Relaxed structures from a DFT study of atomic Cl adsorbed on amorphous Si3N4 with 4.3 NH2 and 4.3 NH per nm²

They can include metastable forms and reference structures, such as a clean host or a free molecule. Learned potentials proposed many of the starting structures, and made any amorphous part.

A slab (ClH28N46Si31, net moment 1 μB), relaxed in r2SCAN+rVV10 with the first 39 atoms held:
106
Lattice="10.7284 0 0 0.5929 10.8538 0 0 0 26" pbc="T T F"
H 2.188 4.547 5
H 5.754 2.33 5.18
H 10.494 4.261 5.169
H 3.997 7.335 5.398
H 6.981 8.052 5.417
H 3.483 2.948 5.589
H 6.258 10.457 5.727
H 5.228 4.859 5.786
Si 1.007 4.577 5.898
H 1.956 8.568 6.009
H 10.335 1.802 6.179
N 3.734 6.919 6.282
Si 5.192 1.868 6.478
N 3.711 2.662 6.536
N 8.811 6.255 6.483
H 2.967 10.382 6.474
N 5.474 0.144 6.553
H 8.732 0.884 6.606
H 11.187 8.916 6.608
N 0.959 6.191 6.706
Si 7.428 7.49 6.714
N 8.138 0.096 6.828
Si 4.791 5.75 6.882
Si 2.231 7.385 6.867
N 10.335 8.554 7.019
N 1.193 3.546 7.276
Si 10.277 6.88 7.401
N 3.258 10.443 7.433
Si 10.619 2.415 7.501
N 6.178 6.616 7.522
Si 6.697 0.455 7.707
N 6.376 2.136 7.84
Si 2.889 3.427 7.774
Si 9.291 9.658 7.783
Si 8.696 4.95 7.914
N 7.897 8.588 7.904
N 9.094 3.269 7.985
N 3.942 4.813 8.137
N 2.371 7.853 8.543
Si 2.215 0.775 8.623
N 0.486 1.077 8.571
Si 3.516 9.247 8.63
Si 7.537 2.995 8.782
N 9.81 5.942 8.78
N 7.285 4.705 8.918
N 3.05 2.232 9.006
N 5.033 8.661 9.088
Si 6.723 8.969 9.144
Si 6.477 6.205 9.212
N 7.027 10.667 9.297
N 9.575 10.43 9.412
Si 3.979 5.045 9.846
N 3.325 10.514 9.822
Si 10.522 0.127 9.942
Si 1.946 7.008 10.098
N 7.175 7.583 10.117
N 8.106 2.145 10.181
N 5.074 6.261 10.248
Si 7.714 0.424 10.288
N 2.34 5.295 10.278
Si 10.017 5.641 10.436
Si 3.64 2.382 10.649
N 4.65 3.702 10.595
Si 4.673 7.891 10.655
N 0.881 9.531 10.702
N 10.581 4.023 10.761
N 11.087 6.944 10.783
Si 9.54 2.657 11.164
N 3.009 7.916 11.16
N 10.537 1.234 11.291
Si 4.217 10.58 11.303
N 4.544 1.133 11.4
H 5.261 3.818 11.401
Si 1.49 4.205 11.394
N 8.639 5.786 11.445
N 2.211 2.627 11.607
Si 10.59 8.411 11.555
N 5.223 9.206 11.644
Si 7.881 7.295 11.659
N 8.946 8.607 11.843
Si 2.077 9.232 11.914
N 7.279 0.366 11.959
H 8.535 5.048 12.134
Si 1.272 1.321 12.275
H 8.046 10.307 12.381
N 2.847 10.695 12.378
Si 5.871 1.193 12.492
H 5.344 9.039 12.635
N 8.949 3.045 12.757
N 1.576 4.929 12.947
N 6.092 2.817 12.963
H 7.031 3.199 13.04
H 1.3 5.895 13.043
N 6.866 7.193 13.038
N 0.868 8.624 12.968
H 8.616 2.194 13.203
H 9.719 3.379 13.331
H 6.605 6.3 13.425
H 5.465 3.178 13.667
H 1.295 4.372 13.741
H 6.907 7.907 13.749
H 0.958 8.012 13.762
N 0.781 1.805 13.862
Cl 5.318 0.153 14.243
H 10.784 1.218 14.258
H 1.554 1.813 14.519

A slab (ClH28N46Si31, net moment 1 μB), relaxed in r2SCAN+rVV10 with the first 39 atoms held:
106
Lattice="10.7284 0 0 0.5929 10.8538 0 0 0 26" pbc="T T F"
H 2.188 4.547 5
H 5.754 2.33 5.18
H 10.494 4.261 5.169
H 3.997 7.335 5.398
H 6.981 8.052 5.417
H 3.483 2.948 5.589
H 6.258 10.457 5.727
H 5.228 4.859 5.786
Si 1.007 4.577 5.898
H 1.956 8.568 6.009
H 10.335 1.802 6.179
N 3.734 6.919 6.282
Si 5.192 1.868 6.478
N 3.711 2.662 6.536
N 8.811 6.255 6.483
H 2.967 10.382 6.474
N 5.474 0.144 6.553
H 8.732 0.884 6.606
H 11.187 8.916 6.608
N 0.959 6.191 6.706
Si 7.428 7.49 6.714
N 8.138 0.096 6.828
Si 4.791 5.75 6.882
Si 2.231 7.385 6.867
N 10.335 8.554 7.019
N 1.193 3.546 7.276
Si 10.277 6.88 7.401
N 3.258 10.443 7.433
Si 10.619 2.415 7.501
N 6.178 6.616 7.522
Si 6.697 0.455 7.707
N 6.376 2.136 7.84
Si 2.889 3.427 7.774
Si 9.291 9.658 7.783
Si 8.696 4.95 7.914
N 7.897 8.588 7.904
N 9.094 3.269 7.985
N 3.942 4.813 8.137
N 2.371 7.853 8.543
Si 2.282 0.809 8.61
N 0.561 1.144 8.56
Si 3.452 9.236 8.619
N 9.79 5.969 8.783
Si 7.494 3.03 8.852
N 7.265 4.746 8.876
N 3.099 2.267 9.005
N 4.986 8.661 9.02
Si 6.675 8.913 9.066
Si 6.427 6.202 9.226
N 7.103 10.532 9.343
N 9.641 10.557 9.301
Si 3.903 5.093 9.821
N 3.494 10.537 9.792
Si 10.517 0.305 9.9
N 4.965 6.332 10.136
Si 1.968 7.062 10.113
N 7.018 7.59 10.133
N 2.289 5.35 10.27
N 7.784 2.486 10.472
Si 10.03 5.764 10.451
Si 8.433 10.362 10.515
Si 3.668 2.485 10.646
N 4.656 3.831 10.638
N 0.977 9.714 10.58
N 11.106 7.082 10.719
Si 4.696 7.931 10.696
N 10.522 4.138 10.821
N 3.022 8.027 11.119
N 4.75 1.283 11.231
N 10.485 1.387 11.265
Si 9.426 2.806 11.307
N 8.977 8.88 11.318
Si 4.412 10.719 11.285
Si 1.433 4.291 11.424
Si 10.645 8.599 11.387
N 8.736 6.054 11.528
Si 6.456 1.808 11.582
N 2.235 2.744 11.589
H 4.888 4.197 11.573
Si 7.931 7.54 11.586
N 5.263 9.281 11.615
Si 2.135 9.383 11.825
N 7.369 0.394 11.888
N 2.334 0.01 12.24
Si 1.272 1.453 12.236
H 8.582 5.336 12.234
H 5.878 9.127 12.417
N 0.852 8.835 12.847
H 7.943 10.737 12.758
N 9.007 3.291 12.904
N 6.23 2.776 12.959
N 1.355 4.936 13.008
H 6.722 3.649 13.081
N 7.096 7.777 13.062
H 0.699 5.691 13.156
H 5.292 2.884 13.316
Cl 4.653 5.717 13.328
H 6.376 7.094 13.332
H 8.419 2.67 13.447
H 9.857 3.455 13.439
H 2.263 5.196 13.397
H 0.976 8.15 13.579
N 0.818 1.84 13.83
H 7.685 7.99 13.855
H 0.36 1.141 14.396
H 1.444 2.414 14.374

A slab (H28N46Si31), relaxed in r2SCAN+rVV10 with the first 39 atoms held:
105
Lattice="10.7284 0 0 0.5929 10.8538 0 0 0 26" pbc="T T F"
H 2.188 4.547 5
H 5.754 2.33 5.18
H 10.494 4.261 5.169
H 3.997 7.335 5.398
H 6.981 8.052 5.417
H 3.483 2.948 5.589
H 6.258 10.457 5.727
H 5.228 4.859 5.786
Si 1.007 4.577 5.898
H 1.956 8.568 6.009
H 10.335 1.802 6.179
N 3.734 6.919 6.282
Si 5.192 1.868 6.478
N 3.711 2.662 6.536
N 8.811 6.255 6.483
H 2.967 10.382 6.474
N 5.474 0.144 6.553
H 8.732 0.884 6.606
H 11.187 8.916 6.608
N 0.959 6.191 6.706
Si 7.428 7.49 6.714
N 8.138 0.096 6.828
Si 4.791 5.75 6.882
Si 2.231 7.385 6.867
N 10.335 8.554 7.019
N 1.193 3.546 7.276
Si 10.277 6.88 7.401
N 3.258 10.443 7.433
Si 10.619 2.415 7.501
N 6.178 6.616 7.522
Si 6.697 0.455 7.707
N 6.376 2.136 7.84
Si 2.889 3.427 7.774
Si 9.291 9.658 7.783
Si 8.696 4.95 7.914
N 7.897 8.588 7.904
N 9.094 3.269 7.985
N 3.942 4.813 8.137
N 2.371 7.853 8.543
Si 2.172 0.792 8.596
N 0.462 1.082 8.574
Si 3.471 9.252 8.637
Si 7.542 2.979 8.782
N 9.819 5.947 8.783
N 7.285 4.708 8.923
N 3.051 2.229 9.01
N 5.021 8.751 9.105
Si 6.723 8.998 9.099
Si 6.458 6.2 9.214
N 7.033 10.671 9.27
N 9.598 10.374 9.399
Si 3.974 5.024 9.846
N 3.148 10.501 9.816
Si 10.514 0.079 9.973
N 8.12 2.097 10.141
Si 1.999 7.028 10.147
N 5.05 6.248 10.232
N 6.996 7.662 10.203
Si 7.736 0.37 10.282
N 2.358 5.299 10.316
Si 10.046 5.632 10.437
N 4.673 3.682 10.615
Si 4.842 7.929 10.646
Si 3.665 2.352 10.656
N 10.581 4.005 10.784
N 0.399 6.912 10.836
N 0.826 9.5 10.841
Si 9.492 2.645 11.149
N 3.119 7.983 11.179
N 4.51 1.034 11.321
N 10.509 1.233 11.293
Si 4.008 10.617 11.266
H 5.269 3.873 11.406
Si 1.492 4.189 11.409
N 8.639 5.796 11.392
N 2.225 2.604 11.613
Si 7.836 7.253 11.681
Si 10.611 8.316 11.701
N 5.212 9.389 11.779
N 7.323 0.061 11.867
H 8.427 4.98 11.972
Si 2.066 9.201 11.998
N 8.985 8.416 12.104
Si 5.73 0.148 12.202
H 8.628 9.4 12.196
Si 1.211 1.354 12.286
N 2.769 10.715 12.445
N 8.682 3.09 12.612
H 5.024 9.025 12.714
H 7.982 2.402 12.875
H 6.077 6.242 12.902
N 6.64 7.083 12.925
N 1.586 4.905 12.972
H 1.292 5.87 13.029
N 0.957 8.507 13.077
H 9.296 3.27 13.397
H 1.173 4.363 13.719
N 0.668 1.897 13.831
H 1.114 7.854 13.826
N 5.429 0.343 13.863
H 6.971 7.234 13.868
H 4.51 0.486 14.248
H 10.638 1.347 14.217
H 1.391 1.991 14.532
H 6.128 0.123 14.551
